Relaxed structures: Ima2 Ca2Ga2O5(010) on P-43m Cu3VS4(110)

1 cell of Ca2Ga2O5(010) on 2 of Cu3VS4(110), with [001] along [001]; the film is strained by +3.7% and −0.1% in the plane and −1.6% along its normal. The learned potential PET-MAD placed the film on the substrate, for up to three pairs of terminations. DFT then relaxed up to 6 Å on each side of the interface, with the rest of the substrate held and the rest of the film rigid, and the same atoms of each slab alone.

The interface (28 Ca, 36 Cu, 28 Ga, 70 O, 48 S and 12 V atoms), relaxed in r2SCAN+rVV10:
222
Lattice="5.3421 0 0 0 15.1098 0 0 0 56" pbc="T T F"
S 3.956 0.12 6.9
S 3.956 7.675 6.9
Cu 2.902 1.986 7.262
Cu 2.902 9.541 7.262
Cu 0 0.023 8.711
S 1.426 5.793 8.672
V 2.669 7.538 8.706
Cu 0 7.578 8.711
S 1.426 13.347 8.672
V 2.669 15.093 8.706
S 1.362 1.861 8.794
S 1.362 9.416 8.794
S 3.94 7.523 10.511
S 3.94 15.078 10.511
Cu 2.695 1.869 10.638
Cu 2.628 5.657 10.6
Cu 2.695 9.424 10.638
Cu 2.628 13.212 10.6
S 3.943 3.78 10.716
S 3.943 11.335 10.716
S 1.397 1.975 12.515
Cu 0 3.778 12.515
V 2.671 3.778 12.515
S 1.397 5.58 12.515
S 1.397 9.53 12.515
Cu 0 11.332 12.515
V 2.671 11.332 12.515
S 1.397 13.134 12.515
S 3.945 3.778 14.317
S 3.945 11.332 14.317
Cu 2.671 1.889 14.403
Cu 2.671 5.666 14.403
Cu 2.671 9.444 14.403
Cu 2.671 13.221 14.403
S 3.945 0 14.49
S 3.945 7.555 14.49
Cu 0 0 16.292
V 2.671 0 16.292
S 1.397 1.802 16.292
S 1.397 5.753 16.292
Cu 0 7.555 16.292
V 2.671 7.555 16.292
S 1.397 9.357 16.292
S 1.397 13.308 16.292
S 3.945 0 18.094
S 3.945 7.555 18.094
Cu 2.671 1.889 18.181
Cu 2.671 5.666 18.181
Cu 2.671 9.444 18.181
Cu 2.671 13.221 18.181
S 3.945 3.778 18.267
S 3.945 11.332 18.267
S 1.397 1.975 20.07
Cu 0 3.778 20.07
V 2.671 3.778 20.07
S 1.397 5.58 20.07
S 1.397 9.53 20.07
Cu 0 11.332 20.07
V 2.671 11.332 20.07
S 1.397 13.134 20.07
S 3.945 3.778 21.872
S 3.945 11.332 21.872
S 3.945 0 22.045
Cu 2.671 1.889 21.958
Cu 2.671 5.666 21.958
S 3.945 7.555 22.045
Cu 2.671 9.444 21.958
Cu 2.671 13.221 21.958
Cu 0.002 0.02 23.843
V 2.674 0.003 23.849
Cu 0.003 7.534 23.839
V 2.672 7.56 23.843
S 1.372 9.342 23.815
S 1.38 13.325 23.836
S 1.418 1.815 23.867
S 1.423 5.74 23.868
S 3.952 7.601 25.637
S 3.95 15.087 25.648
Cu 2.742 1.907 25.735
Cu 2.8 5.641 25.694
S 4.095 3.764 25.76
Cu 2.552 9.412 25.753
S 3.773 11.338 25.81
Cu 2.577 13.27 25.774
Cu 0.25 3.807 27.489
V 2.904 3.778 27.629
S 1.229 9.54 27.596
V 2.463 11.307 27.588
Cu 5.185 11.327 27.559
S 1.631 2.02 27.708
S 1.674 5.629 27.666
S 1.27 13.193 27.665
Cu 3.226 5.812 29.217
Cu 2.882 13.354 29.174
S 4.286 3.815 29.325
S 3.735 11.236 29.347
O 3.953 7.08 30.441
O 3.725 14.544 30.374
Ca 4.979 1.371 30.895
O 0.514 10.924 31.152
O 2.684 1.802 31.273
Ga 2.276 10.861 31.37
O 2.224 5.147 31.535
Ca 5.058 8.931 31.547
Ca 5.167 5.486 31.672
Ga 2.634 7.121 31.736
Ca 4.992 12.93 31.676
Ga 2.555 15.059 31.692
O 2.782 9.175 31.92
Ga 2.169 3.382 31.998
O 0.286 3.206 32.189
O 2.881 12.328 32.192
O 0.859 14.899 32.383
O 1.003 7.227 32.672
O 3.751 6.888 33.216
O 3.599 14.924 33.213
O 3.033 3.37 33.695
Ga 4.916 3.293 33.92
O 5.289 9.344 33.966
O 0.024 12.672 34.009
Ca 2.51 8.837 34.199
Ca 2.483 13.074 34.231
Ga 5.191 7.371 34.305
Ga 5.152 14.757 34.271
Ca 2.425 1.302 34.523
Ca 2.406 5.47 34.458
O 0.087 4.917 34.601
O 0.018 1.681 34.665
Ga 4.952 11.011 34.67
O 3.085 10.95 34.985
O 1.258 7.347 35.588
O 1.252 14.602 35.578
O 3.944 7.401 35.767
O 3.937 14.552 35.773
O 0.405 10.968 36.393
O 2.697 1.777 36.687
O 2.692 5.05 36.686
Ga 2.288 10.968 36.677
Ca 5.148 1.269 36.918
Ca 5.148 5.557 36.918
Ga 2.536 7.189 37.044
Ga 2.536 14.746 37.043
Ca 5.147 8.823 37.168
Ca 5.148 13.113 37.169
Ga 2.288 3.413 37.41
O 2.699 9.332 37.401
O 2.692 12.605 37.401
O 0.405 3.413 37.694
O 1.187 7.004 38.392
O 3.858 7.004 38.434
O 1.188 14.932 38.394
O 3.86 14.933 38.432
O 3.076 3.413 39.133
Ga 4.959 3.413 39.417
O 0.026 9.332 39.427
O 0.021 12.605 39.426
Ca 2.477 8.824 39.657
Ca 2.477 13.112 39.657
Ga 5.207 7.192 39.783
Ga 5.207 14.744 39.783
Ca 2.476 1.268 39.908
Ca 2.477 5.558 39.908
O 0.028 1.777 40.14
O 0.021 5.05 40.141
Ga 4.959 10.968 40.15
O 3.076 10.968 40.433
O 3.86 7.377 41.133
O 3.858 14.559 41.132
O 1.188 7.378 41.172
O 1.187 14.558 41.173
O 0.405 10.968 41.872
O 2.697 1.777 42.166
O 2.692 5.05 42.165
Ga 2.288 10.968 42.156
Ca 5.148 1.269 42.397
Ca 5.148 5.557 42.397
Ga 2.536 7.189 42.523
Ga 2.536 14.746 42.523
Ca 5.147 8.823 42.647
Ca 5.148 13.113 42.648
Ga 2.288 3.413 42.889
O 2.699 9.332 42.88
O 2.692 12.605 42.88
O 0.405 3.413 43.173
O 1.187 7.004 43.872
O 3.858 7.004 43.913
O 1.188 14.932 43.873
O 3.86 14.933 43.911
O 3.057 3.414 44.611
Ga 4.936 3.414 44.892
O 0.089 9.358 44.898
O 0.085 12.581 44.896
Ca 2.439 8.865 45.082
Ca 2.44 13.074 45.082
Ga 5.21 7.137 45.273
Ga 5.21 14.8 45.273
Ca 2.495 1.248 45.407
Ca 2.497 5.581 45.41
O 5.319 1.751 45.593
O 5.313 5.076 45.595
Ga 4.913 10.97 45.617
O 3.019 10.969 45.899
O 3.815 7.578 46.425
O 3.816 14.361 46.425
O 1.127 7.214 46.9
O 1.127 14.721 46.903
O 0.215 10.973 47.377
O 2.808 1.857 47.563
O 2.804 4.977 47.57
Ga 2.127 10.97 47.58
Ga 2.701 7.443 47.937
Ga 2.701 14.496 47.936
Ca 5.008 1.397 47.97
Ga 2.1 3.416 48.043
Ca 5.008 5.435 47.974
Ca 5.223 8.795 48.122
Ca 5.22 13.146 48.133
O 2.293 9.306 48.294
O 2.298 12.63 48.301
O 0.423 3.415 48.615
O 4.045 7.152 49.099
O 4.042 14.793 49.099

The strained slab of Ima2 Ca2Ga2O5(010) alone (28 Ca, 28 Ga and 70 O atoms), relaxed in r2SCAN+rVV10:
126
Lattice="5.3421 0 0 0 15.1098 0 0 0 32" pbc="T T F"
O 4.029 7.218 6.72
O 3.943 14.657 6.687
O 0.379 10.989 7.198
Ca 5.013 1.262 7.601
O 2.546 1.775 7.558
O 2.309 5.084 7.578
Ca 5.203 5.588 7.719
Ca 4.989 8.967 7.812
Ga 2.054 11.006 7.764
Ca 4.963 12.999 7.842
Ga 2.679 6.953 7.87
Ga 2.615 14.926 7.869
Ga 2.139 3.399 8.231
O 2.796 9.459 8.219
O 2.717 12.589 8.232
O 0.229 3.375 8.402
O 1.083 7.213 8.839
O 0.99 14.842 8.79
O 3.762 6.893 9.42
O 3.697 15.01 9.425
O 3.014 3.427 9.928
Ga 4.902 3.402 10.161
O 5.316 9.325 10.197
O 5.32 12.637 10.197
Ca 2.506 8.822 10.377
Ca 2.503 13.133 10.429
Ga 5.203 7.3 10.524
Ga 5.186 14.72 10.512
Ca 2.424 1.327 10.704
Ca 2.429 5.516 10.711
O 0.042 1.776 10.87
O 0.082 5.017 10.859
Ga 4.943 10.983 10.903
O 3.065 10.975 11.183
O 1.262 7.36 11.813
O 1.258 14.603 11.808
O 3.944 7.401 11.983
O 3.943 14.553 11.988
O 0.412 10.978 12.614
O 2.704 1.787 12.908
O 2.699 5.061 12.907
Ga 2.295 10.978 12.898
Ca 5.154 1.279 13.139
Ca 5.155 5.567 13.139
Ga 2.542 7.199 13.265
Ga 2.543 14.757 13.265
Ca 5.154 8.833 13.389
Ca 5.155 13.123 13.39
Ga 2.295 3.423 13.632
O 2.705 9.342 13.622
O 2.699 12.615 13.622
O 0.412 3.423 13.915
O 1.194 7.014 14.614
O 1.195 14.943 14.615
O 3.865 7.014 14.655
O 3.866 14.943 14.653
O 3.083 3.423 15.354
Ga 4.966 3.423 15.638
O 0.033 9.342 15.648
O 0.028 12.615 15.647
Ca 2.483 8.834 15.879
Ca 2.483 13.122 15.879
Ga 5.214 7.202 16.004
Ga 5.214 14.754 16.004
Ca 2.483 1.278 16.129
Ca 2.484 5.568 16.129
O 0.034 1.788 16.361
O 0.028 5.06 16.362
Ga 4.966 10.978 16.371
O 3.083 10.978 16.655
O 1.195 7.388 17.393
O 3.866 7.388 17.355
O 1.194 14.569 17.395
O 3.865 14.569 17.353
O 0.412 10.978 18.093
O 2.704 1.787 18.387
O 2.699 5.061 18.386
Ga 2.295 10.978 18.377
Ca 5.154 1.279 18.618
Ca 5.155 5.567 18.618
Ga 2.542 7.199 18.744
Ga 2.543 14.757 18.744
Ca 5.154 8.833 18.869
Ca 5.155 13.123 18.869
Ga 2.295 3.423 19.111
O 2.705 9.342 19.101
O 2.699 12.615 19.101
O 0.412 3.423 19.394
O 1.194 7.014 20.093
O 3.865 7.014 20.134
O 1.195 14.943 20.094
O 3.866 14.943 20.133
O 3.064 3.424 20.832
Ga 4.942 3.424 21.113
O 0.095 9.368 21.119
O 0.092 12.591 21.117
Ca 2.446 8.875 21.303
Ca 2.446 13.084 21.303
Ga 5.217 7.147 21.494
Ga 5.216 14.811 21.494
Ca 2.501 1.259 21.628
Ca 2.503 5.591 21.631
O 5.325 1.761 21.814
O 5.319 5.086 21.817
Ga 4.92 10.98 21.838
O 3.026 10.979 22.12
O 3.822 7.588 22.646
O 3.823 14.371 22.646
O 1.133 7.224 23.121
O 1.134 14.731 23.124
O 0.222 10.983 23.598
O 2.814 1.868 23.785
O 2.811 4.987 23.792
Ga 2.134 10.98 23.801
Ca 5.015 1.407 24.191
Ca 5.015 5.445 24.195
Ga 2.708 7.453 24.158
Ga 2.708 14.506 24.158
Ga 2.106 3.426 24.264
Ca 5.229 8.805 24.343
Ca 5.227 13.156 24.354
O 2.3 9.316 24.515
O 2.305 12.64 24.523
O 0.43 3.425 24.836
O 4.051 7.162 25.321
O 4.048 14.803 25.321

The interface (28 Ca, 36 Cu, 28 Ga, 70 O, 48 S and 12 V atoms), relaxed in r2SCAN+rVV10:
222
Lattice="5.3421 0 0 0 15.1098 0 0 0 56" pbc="T T F"
S 3.956 0.12 6.842
S 3.956 7.675 6.842
Cu 2.902 1.986 7.205
Cu 2.902 9.541 7.205
S 1.426 5.793 8.614
V 2.669 7.538 8.649
S 1.426 13.347 8.614
V 2.669 15.093 8.649
Cu 0 0.023 8.653
S 1.362 1.861 8.737
Cu 0 7.578 8.653
S 1.362 9.416 8.737
Cu 2.628 5.657 10.543
S 3.94 7.523 10.454
Cu 2.628 13.212 10.543
S 3.94 15.078 10.454
Cu 2.695 1.869 10.581
Cu 2.695 9.424 10.581
S 3.943 3.78 10.658
S 3.943 11.335 10.658
S 1.397 1.975 12.457
Cu 0 3.778 12.457
V 2.671 3.778 12.457
S 1.397 5.58 12.457
S 1.397 9.53 12.457
Cu 0 11.332 12.457
V 2.671 11.332 12.457
S 1.397 13.134 12.457
Cu 2.671 1.889 14.346
S 3.945 3.778 14.259
Cu 2.671 5.666 14.346
Cu 2.671 9.444 14.346
S 3.945 11.332 14.259
Cu 2.671 13.221 14.346
S 3.945 0 14.433
S 3.945 7.555 14.433
Cu 0 0 16.235
V 2.671 0 16.235
S 1.397 1.802 16.235
S 1.397 5.753 16.235
Cu 0 7.555 16.235
V 2.671 7.555 16.235
S 1.397 9.357 16.235
S 1.397 13.308 16.235
S 3.945 0 18.037
S 3.945 7.555 18.037
Cu 2.671 1.889 18.124
Cu 2.671 5.666 18.124
Cu 2.671 9.444 18.124
Cu 2.671 13.221 18.124
S 3.945 3.778 18.21
S 3.945 11.332 18.21
S 1.397 1.975 20.012
Cu 0 3.778 20.012
V 2.671 3.778 20.012
S 1.397 5.58 20.012
S 1.397 9.53 20.012
Cu 0 11.332 20.012
V 2.671 11.332 20.012
S 1.397 13.134 20.012
S 3.945 3.778 21.814
S 3.945 11.332 21.814
Cu 2.671 1.889 21.901
Cu 2.671 5.666 21.901
Cu 2.671 9.444 21.901
Cu 2.671 13.221 21.901
S 3.945 0 21.988
S 3.945 7.555 21.988
S 1.352 13.328 23.721
V 2.663 -0.001 23.778
Cu 5.337 0.036 23.786
S 1.427 1.823 23.82
S 1.441 5.722 23.834
Cu 0.008 7.513 23.786
V 2.68 7.548 23.8
S 1.374 9.323 23.778
S 3.957 7.588 25.595
Cu 2.573 13.203 25.606
S 3.934 15.044 25.577
Cu 2.784 1.904 25.672
S 4.163 3.75 25.737
Cu 2.833 5.614 25.668
Cu 2.503 9.358 25.765
S 3.732 11.269 25.765
S 1.071 13.117 27.321
Cu 0.33 3.783 27.471
V 2.398 11.363 27.517
V 2.99 3.733 27.616
Cu 5.093 11.261 27.553
S 1.705 1.989 27.659
S 1.775 5.593 27.689
S 1.233 9.545 27.653
Cu 3.347 5.735 29.239
Cu 2.094 13.287 29.25
S 4.377 3.716 29.319
S 3.636 11.651 29.34
O 4.11 7.003 30.459
O 1.347 14.436 30.542
Ca 5.296 1.278 30.979
O 0.681 10.847 31.139
O 2.797 1.689 31.239
Ga 2.455 10.844 31.373
O 2.378 5.07 31.536
Ca 5.229 8.867 31.577
Ca 5.34 5.413 31.672
Ga 2.797 7.054 31.754
Ca 5.28 12.842 31.781
Ga 2.59 14.978 31.779
O 2.956 9.144 31.921
Ga 2.362 3.298 31.986
O 0.474 3.124 32.231
O 3.059 12.307 32.244
O 4.295 14.907 32.55
O 1.17 7.162 32.694
O 3.904 6.816 33.24
O 1.565 14.846 33.282
O 3.194 3.302 33.69
Ga 5.073 3.239 33.951
O 0.083 9.258 34.005
O 0.169 12.566 34.08
Ca 2.643 8.762 34.209
Ga 5.331 7.284 34.349
Ca 2.555 12.986 34.309
Ga 0.005 14.719 34.323
Ca 2.559 5.401 34.498
Ca 2.623 1.243 34.584
O 0.233 4.865 34.634
O 0.073 1.636 34.748
Ga 5.071 10.915 34.726
O 3.206 10.855 35.038
O 1.397 7.275 35.627
O 3.901 14.515 35.566
O 4.076 7.313 35.812
O 1.221 14.502 35.872
O 0.53 10.892 36.447
O 2.823 1.701 36.741
O 2.818 4.974 36.74
Ga 2.414 10.892 36.731
Ca 5.273 1.193 36.971
Ca 5.273 5.481 36.971
Ga 2.661 7.113 37.097
Ga 2.662 14.671 37.097
Ca 5.273 8.747 37.222
Ca 5.274 13.037 37.222
Ga 2.413 3.337 37.464
O 2.824 9.256 37.454
O 2.817 12.529 37.455
O 0.53 3.337 37.748
O 1.312 6.928 38.446
O 1.314 14.856 38.447
O 3.983 6.928 38.487
O 3.985 14.857 38.486
O 3.201 3.337 39.186
Ga 5.085 3.337 39.47
O 0.152 9.255 39.48
O 0.147 12.529 39.479
Ca 2.602 8.748 39.711
Ca 2.602 13.036 39.711
Ga 5.332 7.115 39.837
Ga 5.332 14.668 39.837
Ca 2.602 1.192 39.961
Ca 2.602 5.482 39.962
O 0.153 1.701 40.194
O 0.146 4.974 40.194
Ga 5.085 10.892 40.203
O 3.201 10.892 40.487
O 1.314 7.302 41.225
O 3.985 7.301 41.187
O 1.312 14.482 41.227
O 3.983 14.483 41.186
O 0.53 10.892 41.926
O 2.823 1.701 42.22
O 2.818 4.974 42.219
Ga 2.414 10.892 42.21
Ca 5.273 1.193 42.45
Ca 5.273 5.481 42.45
Ga 2.661 7.113 42.576
Ga 2.662 14.671 42.576
Ca 5.273 8.747 42.701
Ca 5.274 13.037 42.701
Ga 2.413 3.337 42.943
O 2.824 9.256 42.933
O 2.817 12.529 42.934
O 0.53 3.337 43.227
O 1.312 6.928 43.925
O 1.314 14.856 43.926
O 3.983 6.928 43.966
O 3.985 14.857 43.965
O 3.205 3.357 44.664
O 5.333 9.261 44.924
Ga 5.083 3.335 44.961
O 0.256 12.503 44.973
Ca 2.593 13.008 45.134
Ca 2.686 8.784 45.154
Ga 5.314 7.131 45.316
Ga 0.003 14.761 45.312
Ca 2.63 1.211 45.526
Ca 2.604 5.539 45.47
O 0.137 1.656 45.648
O 0.17 4.961 45.706
Ga 5.072 10.899 45.687
O 3.188 10.932 45.977
O 1.375 7.453 46.474
O 4.002 14.279 46.496
O 4.013 7.269 46.808
O 1.337 14.683 47.028
O 0.482 10.818 47.424
O 3.065 2.043 47.577
Ga 2.374 10.819 47.683
O 2.867 5.151 47.822
Ca 5.165 1.348 48.041
Ca 5.206 5.403 48.021
Ga 2.414 7.279 48.005
Ga 2.893 14.322 48.025
Ga 2.255 3.49 48.184
Ca 5.199 8.73 48.162
Ca 0.103 13.051 48.17
O 2.898 9.204 48.364
O 2.476 12.498 48.407
O 0.562 3.367 48.678
O 0.984 7.058 49.109
O 4.229 14.703 49.154

The strained slab of Ima2 Ca2Ga2O5(010) alone (28 Ca, 28 Ga and 70 O atoms), relaxed in r2SCAN+rVV10:
126
Lattice="5.3421 0 0 0 15.1098 0 0 0 32" pbc="T T F"
O 4.229 7.135 6.699
O 1.012 14.604 6.74
O 0.563 10.93 7.162
O 2.881 1.646 7.469
O 2.492 4.956 7.489
Ca 5.208 1.179 7.601
Ca 0.087 5.497 7.698
Ga 2.254 11.038 7.658
Ga 2.88 6.794 7.818
Ca 5.171 8.911 7.782
Ca 5.215 12.958 7.821
Ga 2.434 14.818 7.847
O 2.875 12.69 8.031
Ga 2.373 3.259 8.15
O 3.046 9.566 8.226
O 0.476 3.247 8.394
O 1.3 7.155 8.761
O 4.064 14.827 8.965
O 3.948 6.787 9.383
O 1.431 14.963 9.405
O 3.186 3.358 9.856
Ga 5.07 3.323 10.129
O 0.185 12.511 10.129
O 0.123 9.223 10.18
Ca 2.645 8.764 10.302
Ca 2.589 13.08 10.382
Ga 0 7.234 10.521
Ga 5.322 14.691 10.512
Ca 2.702 1.228 10.682
Ca 2.587 5.434 10.694
O 0.248 4.932 10.829
O 5.338 1.688 10.897
Ga 5.083 10.896 10.874
O 3.205 10.909 11.164
O 1.409 7.28 11.778
O 3.928 14.478 11.784
O 4.077 7.306 11.967
O 1.248 14.478 11.993
O 0.533 10.896 12.6
O 2.826 1.705 12.894
O 2.821 4.979 12.893
Ga 2.417 10.896 12.884
Ca 5.276 1.197 13.125
Ca 5.276 5.486 13.125
Ga 2.664 7.117 13.25
Ga 2.665 14.675 13.25
Ca 5.276 8.751 13.375
Ca 5.277 13.041 13.376
Ga 2.417 3.341 13.617
O 2.827 9.261 13.607
O 2.82 12.533 13.608
O 0.533 3.341 13.901
O 1.315 6.932 14.599
O 3.986 6.932 14.64
O 1.317 14.861 14.601
O 3.988 14.861 14.639
O 3.204 3.341 15.339
Ga 5.088 3.341 15.623
O 0.155 9.26 15.633
O 0.15 12.534 15.632
Ca 2.605 8.752 15.864
Ca 2.605 13.04 15.864
Ga 5.336 7.12 15.99
Ga 5.335 14.672 15.99
Ca 2.605 1.196 16.114
Ca 2.606 5.486 16.115
O 0.156 1.706 16.347
O 0.149 4.979 16.347
Ga 5.088 10.896 16.357
O 3.204 10.896 16.64
O 3.988 7.306 17.34
O 3.986 14.487 17.339
O 1.317 7.306 17.379
O 1.315 14.487 17.38
O 0.533 10.896 18.079
O 2.826 1.705 18.373
O 2.821 4.979 18.372
Ga 2.417 10.896 18.363
Ca 5.276 1.197 18.604
Ca 5.276 5.486 18.604
Ga 2.664 7.117 18.729
Ga 2.665 14.675 18.729
Ca 5.276 8.751 18.854
Ca 5.277 13.041 18.855
Ga 2.417 3.341 19.096
O 2.827 9.261 19.087
O 2.82 12.533 19.087
O 0.533 3.341 19.38
O 1.315 6.932 20.078
O 3.986 6.932 20.12
O 1.317 14.861 20.08
O 3.988 14.861 20.118
O 3.208 3.361 20.817
Ga 5.086 3.34 21.114
O 5.336 9.265 21.078
O 0.259 12.508 21.126
Ca 2.689 8.789 21.308
Ca 2.596 13.012 21.287
Ga 5.317 7.136 21.47
Ga 0.006 14.765 21.465
Ca 2.607 5.543 21.623
Ca 2.633 1.215 21.68
O 0.14 1.66 21.801
Ga 5.075 10.903 21.84
O 0.173 4.965 21.859
O 3.191 10.937 22.13
O 1.378 7.457 22.627
O 4.005 14.284 22.649
O 4.016 7.273 22.962
O 1.341 14.687 23.181
O 0.485 10.822 23.577
O 3.068 2.048 23.73
Ga 2.377 10.823 23.836
O 2.87 5.155 23.975
Ca 5.169 1.352 24.195
Ca 5.209 5.407 24.174
Ga 2.417 7.283 24.158
Ga 2.896 14.326 24.178
Ga 2.258 3.494 24.338
Ca 5.202 8.734 24.316
Ca 0.106 13.055 24.323
O 2.901 9.208 24.517
O 2.479 12.502 24.56
O 0.565 3.371 24.831
O 0.987 7.062 25.262
O 4.232 14.708 25.308

The interface (28 Ca, 36 Cu, 28 Ga, 70 O, 48 S and 12 V atoms), relaxed in r2SCAN+rVV10:
222
Lattice="5.3421 0 0 0 15.1098 0 0 0 56" pbc="T T F"
S 3.956 0.12 6.784
S 3.956 7.675 6.784
Cu 2.902 1.986 7.146
Cu 2.902 9.541 7.146
Cu 0 0.023 8.595
S 1.426 5.793 8.556
V 2.669 7.538 8.59
Cu 0 7.578 8.595
S 1.426 13.347 8.556
V 2.669 15.093 8.59
S 1.362 1.861 8.678
S 1.362 9.416 8.678
S 3.94 7.523 10.396
S 3.94 15.078 10.396
Cu 2.695 1.869 10.522
Cu 2.628 5.657 10.484
Cu 2.695 9.424 10.522
Cu 2.628 13.212 10.484
S 3.943 3.78 10.6
S 3.943 11.335 10.6
S 1.397 1.975 12.399
Cu 0 3.778 12.399
V 2.671 3.778 12.399
S 1.397 5.58 12.399
S 1.397 9.53 12.399
Cu 0 11.332 12.399
V 2.671 11.332 12.399
S 1.397 13.134 12.399
S 3.945 3.778 14.201
S 3.945 11.332 14.201
Cu 2.671 1.889 14.288
Cu 2.671 5.666 14.288
Cu 2.671 9.444 14.288
Cu 2.671 13.221 14.288
S 3.945 0 14.374
S 3.945 7.555 14.374
Cu 0 0 16.176
V 2.671 0 16.176
S 1.397 1.802 16.176
S 1.397 5.753 16.176
Cu 0 7.555 16.176
V 2.671 7.555 16.176
S 1.397 9.357 16.176
S 1.397 13.308 16.176
S 3.945 0 17.978
S 3.945 7.555 17.978
Cu 2.671 1.889 18.065
Cu 2.671 5.666 18.065
Cu 2.671 9.444 18.065
Cu 2.671 13.221 18.065
S 3.945 3.778 18.152
S 3.945 11.332 18.152
S 1.397 1.975 19.954
Cu 0 3.778 19.954
V 2.671 3.778 19.954
S 1.397 5.58 19.954
S 1.397 9.53 19.954
Cu 0 11.332 19.954
V 2.671 11.332 19.954
S 1.397 13.134 19.954
Cu 2.671 1.889 21.843
S 3.945 3.778 21.756
Cu 2.671 5.666 21.843
Cu 2.671 9.444 21.843
S 3.945 11.332 21.756
Cu 2.671 13.221 21.843
S 3.945 0 21.929
S 3.945 7.555 21.929
S 1.373 5.745 23.687
V 2.667 7.537 23.725
Cu 5.339 7.556 23.728
S 1.402 13.296 23.72
V 2.672 15.106 23.735
Cu 5.341 15.102 23.732
S 1.393 1.786 23.756
S 1.41 9.347 23.755
S 3.941 7.484 25.524
Cu 2.766 13.148 25.531
S 3.944 15.097 25.537
Cu 2.629 5.61 25.559
Cu 2.705 9.393 25.649
S 3.821 3.685 25.722
S 4.035 11.259 25.65
Cu 2.546 1.791 25.753
S 1.228 5.596 27.358
Cu 0.158 11.251 27.379
S 1.495 13.11 27.406
Cu 5.236 3.738 27.492
V 2.546 3.808 27.522
V 2.81 11.327 27.488
S 1.605 9.539 27.621
S 1.333 1.979 27.712
Cu 2.453 5.819 29.153
S 4.198 11.568 29.222
Cu 2.777 13.281 29.185
S 3.814 4.056 29.256
O 2.414 14.441 30.611
O 2.23 6.91 30.666
Ca 1.06 1.213 30.983
O 1.673 10.771 31.232
O 4.039 1.632 31.261
Ga 3.467 10.724 31.352
Ca 1.047 8.758 31.69
O 3.983 8.989 31.827
Ga 3.695 14.953 31.832
Ga 3.661 6.976 31.858
Ca 1 12.764 31.86
O 4.05 5.009 31.994
Ga 3.573 3.222 32.062
Ca 1.122 5.368 32.058
O 1.667 3.079 32.258
O 4.159 12.116 32.276
O 0.037 14.798 32.627
O 5.242 7.062 32.978
O 2.543 6.898 33.347
O 2.667 14.746 33.328
O 4.302 3.078 33.811
Ga 0.841 3.089 34.003
O 1.287 9.235 34.089
O 1.266 12.51 34.154
Ca 3.76 8.701 34.274
Ca 3.689 12.893 34.328
Ga 1.119 14.616 34.405
Ca 3.821 5.322 34.533
Ga 1.12 7.288 34.488
O 1.195 4.774 34.637
Ca 3.698 1.103 34.699
O 1.243 1.523 34.824
Ga 0.853 10.862 34.822
O 4.332 10.782 35.135
O 5.036 7.217 35.73
O 5.017 14.423 35.658
O 2.344 7.246 35.952
O 2.342 14.41 35.954
O 1.637 10.813 36.542
O 3.929 1.622 36.836
O 3.924 4.896 36.835
Ga 3.521 10.813 36.826
Ca 1.038 1.114 37.067
Ca 1.038 5.403 37.067
Ga 3.768 7.034 37.193
Ga 3.768 14.592 37.193
Ca 1.038 8.668 37.318
Ca 1.038 12.959 37.318
O 3.931 9.178 37.55
Ga 3.52 3.258 37.56
O 3.924 12.451 37.55
O 1.637 3.259 37.843
O 2.419 6.849 38.542
O 2.421 14.778 38.543
O 5.09 6.849 38.583
O 5.092 14.778 38.582
O 4.308 3.259 39.282
Ga 0.849 3.258 39.566
O 1.258 9.177 39.576
O 1.253 12.451 39.575
Ca 3.709 8.669 39.807
Ca 3.709 12.958 39.807
Ga 1.097 7.037 39.932
Ga 1.097 14.589 39.932
Ca 3.709 1.113 40.057
Ca 3.709 5.404 40.057
O 1.26 1.623 40.289
O 1.253 4.896 40.29
Ga 0.849 10.813 40.299
O 4.308 10.814 40.583
O 2.421 7.223 41.321
O 5.092 7.223 41.283
O 2.419 14.404 41.322
O 5.09 14.404 41.281
O 1.637 10.813 42.021
O 3.929 1.622 42.315
O 3.924 4.896 42.314
Ga 3.521 10.813 42.305
Ca 1.038 1.114 42.546
Ca 1.038 5.403 42.546
Ga 3.768 7.034 42.672
Ga 3.768 14.592 42.672
Ca 1.038 8.668 42.797
Ca 1.038 12.959 42.797
Ga 3.52 3.258 43.039
O 3.931 9.178 43.029
O 3.924 12.451 43.029
O 1.637 3.259 43.322
O 2.419 6.849 44.021
O 2.421 14.778 44.022
O 5.09 6.849 44.062
O 5.092 14.778 44.061
O 4.316 3.259 44.771
O 1.159 9.179 45.046
O 1.155 12.449 45.043
Ga 0.858 3.259 45.06
Ca 3.748 8.705 45.231
Ca 3.752 12.925 45.233
Ga 1.091 6.993 45.412
Ga 1.092 14.634 45.412
Ca 3.732 1.092 45.602
Ca 3.734 5.426 45.605
O 1.273 1.605 45.774
O 1.269 4.914 45.774
Ga 0.844 10.814 45.781
O 4.304 10.814 46.052
O 2.496 7.347 46.58
O 2.496 14.279 46.579
O 5.141 7.159 46.964
O 5.143 14.466 46.961
O 1.697 10.815 47.512
Ga 3.585 10.816 47.794
O 4.064 1.657 47.856
O 4.065 4.852 47.855
Ca 1.027 1.209 48.121
Ca 1.027 5.309 48.122
Ga 3.58 7.303 48.098
Ga 3.581 14.333 48.097
Ca 1.036 8.677 48.222
Ca 1.037 12.953 48.228
Ga 3.385 3.255 48.293
O 4.077 9.177 48.463
O 4.075 12.452 48.468
O 1.658 3.258 48.705
O 2.184 7.006 49.204
O 2.185 14.625 49.205
